Relaxed surfaces of Ge3TeSe2 (P3m1)

Miller indices refer to the conventional cell with roughly a = 4.1 Å, c = 10.5 Å. A slab's termination, or an adsorbate's site, needn't be the most stable one. Unless it was free, the lattice is the bulk crystal's, which may come from another functional.

A (11-20) slab (12 Ge, 8 Se and 4 Te atoms), relaxed in r2SCAN+rVV10 with the first 12 atoms held:
24
Lattice="6.9409 0 0 0 10.4561 0 0 0 20.271" pbc="T T F"
Ge 3.47 0.001 9.134
Se 1.157 1.304 9.134
Ge 5.784 3.378 9.134
Te 3.47 4.918 9.134
Ge 1.157 7.112 9.134
Se 5.784 8.405 9.134
Ge 0 0.001 11.137
Se 4.627 1.304 11.137
Ge 2.314 3.378 11.137
Te 0 4.918 11.137
Ge 4.627 7.112 11.137
Se 2.314 8.405 11.137
Te 6.932 4.84 7.136
Se 4.686 1.304 7.367
Ge 2.085 3.246 7.359
Ge 4.394 7.044 7.377
Se 2.374 8.419 7.371
Ge 6.683 10.369 7.423
Ge 3.212 10.369 12.848
Se 1.215 1.304 12.904
Ge 5.555 3.246 12.912
Ge 0.924 7.044 12.894
Se 5.844 8.419 12.9
Te 3.461 4.84 13.135

A (11-20) slab with O added as an adsorbate (12 Ge, 1 O, 8 Se and 4 Te atoms), relaxed in r2SCAN+rVV10 with the first 12 atoms held:
25
Lattice="6.9409 0 0 0 10.4561 0 0 0 20.271" pbc="T T F"
Te 6.932 4.84 5.886
Se 4.686 1.304 6.117
Ge 2.085 3.246 6.109
Ge 4.394 7.044 6.127
Se 2.374 8.419 6.121
Ge 6.683 10.369 6.173
Ge 3.47 0.001 7.884
Se 1.157 1.304 7.884
Ge 5.784 3.378 7.884
Te 3.47 4.918 7.884
Ge 1.157 7.112 7.884
Se 5.784 8.405 7.884
Se 4.692 1.39 10.143
Se 2.253 8.414 10.136
Te 0.049 4.915 10.176
Ge 2.422 3.523 10.264
Ge 4.437 7.173 10.566
Ge 6.684 10.217 10.58
Ge 3.231 10.325 11.286
Se 1.367 1.073 12.161
Te 3.464 5.101 12.278
Se 4.992 9.052 12.368
Ge 6.064 3.653 12.535
Ge 0.816 6.23 12.622
O 0.034 4.872 13.506

A (11-20) slab (12 Ge, 8 Se and 4 Te atoms), relaxed in r2SCAN+rVV10 with the first 12 atoms held:
24
Lattice="6.9409 0 0 0 10.4561 0 0 0 20.271" pbc="T T F"
Te 6.932 4.84 5.886
Se 4.686 1.304 6.117
Ge 2.085 3.246 6.109
Ge 4.394 7.044 6.127
Se 2.374 8.419 6.121
Ge 6.683 10.369 6.173
Ge 3.47 0.001 7.884
Se 1.157 1.304 7.884
Ge 5.784 3.378 7.884
Te 3.47 4.918 7.884
Ge 1.157 7.112 7.884
Se 5.784 8.405 7.884
Se 2.372 8.395 10.128
Se 4.466 1.207 10.163
Te 0.194 5.15 10.159
Ge 6.792 0.146 10.291
Ge 4.596 6.789 10.423
Ge 2.369 3.267 10.451
Ge 3.594 10.022 11.773
Ge 1.081 7.155 11.881
Se 0.726 1.82 12.008
Se 5.775 8.485 12.025
Te 3.747 4.751 12.311
Ge 6.496 4.067 12.553

A (11-20) slab with S added as an adsorbate (12 Ge, 1 S, 8 Se and 4 Te atoms), relaxed in r2SCAN+rVV10 with the first 12 atoms held:
25
Lattice="6.9409 0 0 0 10.4561 0 0 0 20.271" pbc="T T F"
Te 6.932 4.84 5.886
Se 4.686 1.304 6.117
Ge 2.085 3.246 6.109
Ge 4.394 7.044 6.127
Se 2.374 8.419 6.121
Ge 6.683 10.369 6.173
Ge 3.47 0.001 7.884
Se 1.157 1.304 7.884
Ge 5.784 3.378 7.884
Te 3.47 4.918 7.884
Ge 1.157 7.112 7.884
Se 5.784 8.405 7.884
Se 2.496 8.469 10.087
Te 6.94 4.805 10.174
Ge 2.307 3.358 10.267
Ge 6.786 10.228 10.302
Se 4.66 1.264 10.51
Ge 4.855 6.938 10.462
Ge 2.934 10.342 11.622
Se 1.15 1.403 11.897
Ge 5.652 3.304 12.036
Se 6.073 8.502 12.05
Te 3.506 4.925 12.199
Ge 1.534 7.476 12.262
S 2.868 9.091 13.419

A (11-20) slab with S added as an adsorbate (12 Ge, 1 S, 8 Se and 4 Te atoms), relaxed in r2SCAN+rVV10 with the first 12 atoms held:
25
Lattice="6.9409 0 0 0 10.4561 0 0 0 20.271" pbc="T T F"
Te 6.932 4.84 5.886
Se 4.686 1.304 6.117
Ge 2.085 3.246 6.109
Ge 4.394 7.044 6.127
Se 2.374 8.419 6.121
Ge 6.683 10.369 6.173
Ge 3.47 0.001 7.884
Se 1.157 1.304 7.884
Ge 5.784 3.378 7.884
Te 3.47 4.918 7.884
Ge 1.157 7.112 7.884
Se 5.784 8.405 7.884
Ge 4.704 7.193 10.022
Se 2.384 8.365 10.018
Te 0.029 4.896 10.144
Ge 0.006 10.315 10.214
Se 4.802 1.446 10.434
Ge 2.162 3.139 10.355
Ge 1.113 6.973 11.719
Se 6.001 8.416 11.82
Se 1.201 1.271 11.921
Ge 5.676 3.127 12.209
Ge 3.487 0.336 12.355
Te 3.212 4.288 12.726
S 3.848 2.187 13.837

A (11-20) slab with S added as an adsorbate (12 Ge, 1 S, 8 Se and 4 Te atoms), relaxed in r2SCAN+rVV10 with the first 12 atoms held:
25
Lattice="6.9409 0 0 0 10.4561 0 0 0 20.271" pbc="T T F"
Te 6.932 4.84 5.886
Se 4.686 1.304 6.117
Ge 2.085 3.246 6.109
Ge 4.394 7.044 6.127
Se 2.374 8.419 6.121
Ge 6.683 10.369 6.173
Ge 3.47 0.001 7.884
Se 1.157 1.304 7.884
Ge 5.784 3.378 7.884
Te 3.47 4.918 7.884
Ge 1.157 7.112 7.884
Se 5.784 8.405 7.884
Ge 2.056 2.631 10.088
Se 2.301 8.359 10.138
Se 4.596 1.125 10.17
Te 0.106 4.743 10.235
Ge 4.38 6.938 10.195
Ge 6.693 10.015 10.213
Ge 3.196 10.15 11.748
Se 1.109 1.163 11.838
Se 5.698 8.357 11.941
Ge 5.647 3.313 12.118
Te 3.551 5.064 12.265
Ge 0.366 6.569 12.419
S 5.585 5.343 13.628

A (11-20) slab with S added as an adsorbate (12 Ge, 1 S, 8 Se and 4 Te atoms), relaxed in r2SCAN+rVV10 with the first 12 atoms held:
25
Lattice="6.9409 0 0 0 10.4561 0 0 0 20.271" pbc="T T F"
Te 6.932 4.84 5.886
Se 4.686 1.304 6.117
Ge 2.085 3.246 6.109
Ge 4.394 7.044 6.127
Se 2.374 8.419 6.121
Ge 6.683 10.369 6.173
Ge 3.47 0.001 7.884
Se 1.157 1.304 7.884
Ge 5.784 3.378 7.884
Te 3.47 4.918 7.884
Ge 1.157 7.112 7.884
Se 5.784 8.405 7.884
Te 6.916 4.927 10.122
Se 2.293 8.367 10.209
Ge 2.205 3.277 10.295
Ge 6.84 10.375 10.277
Se 4.777 1.497 10.418
Ge 4.428 6.899 10.367
Se 1.303 1.313 11.859
Ge 0.868 7.012 11.865
Se 5.797 8.424 11.932
Ge 3.294 10.37 11.861
Ge 5.449 3.552 11.984
Te 3.277 4.95 12.221
S 6.365 3.212 13.791

A (11-20) slab with S added as an adsorbate (12 Ge, 1 S, 8 Se and 4 Te atoms), relaxed in r2SCAN+rVV10 with the first 12 atoms held:
25
Lattice="6.9409 0 0 0 10.4561 0 0 0 20.271" pbc="T T F"
Te 6.932 4.84 5.886
Se 4.686 1.304 6.117
Ge 2.085 3.246 6.109
Ge 4.394 7.044 6.127
Se 2.374 8.419 6.121
Ge 6.683 10.369 6.173
Ge 3.47 0.001 7.884
Se 1.157 1.304 7.884
Ge 5.784 3.378 7.884
Te 3.47 4.918 7.884
Ge 1.157 7.112 7.884
Se 5.784 8.405 7.884
Ge 2.351 3.569 10.115
Te 0.019 4.952 10.064
Se 4.729 1.468 10.159
Ge 4.534 6.91 10.297
Se 2.375 8.489 10.333
Ge 6.68 10.257 10.272
Ge 5.709 3.24 11.799
Se 5.72 8.436 11.915
Ge 3.267 10.275 12.027
Te 3.574 4.933 12.101
Ge 1.063 7.49 12.299
Se 0.964 0.853 12.441
S 1.45 9.473 13.66

A (11-20) slab (12 Ge, 8 Se and 4 Te atoms), relaxed in r2SCAN+rVV10 with the first 12 atoms held:
24
Lattice="6.9409 0 0 0 10.4561 0 0 0 20.271" pbc="T T F"
Te 6.932 4.84 5.886
Se 4.686 1.304 6.117
Ge 2.085 3.246 6.109
Ge 4.394 7.044 6.127
Se 2.374 8.419 6.121
Ge 6.683 10.369 6.173
Ge 3.47 0.001 7.884
Se 1.157 1.304 7.884
Ge 5.784 3.378 7.884
Te 3.47 4.918 7.884
Ge 1.157 7.112 7.884
Se 5.784 8.405 7.884
Te 0.002 4.899 10.189
Se 2.322 8.393 10.222
Ge 6.805 10.314 10.242
Se 4.669 1.364 10.285
Ge 2.242 3.256 10.319
Ge 4.466 6.866 10.372
Se 1.217 1.306 11.884
Ge 0.917 7.027 11.901
Se 5.814 8.418 11.907
Ge 3.238 10.334 11.869
Ge 5.602 3.231 11.97
Te 3.469 4.864 12.203
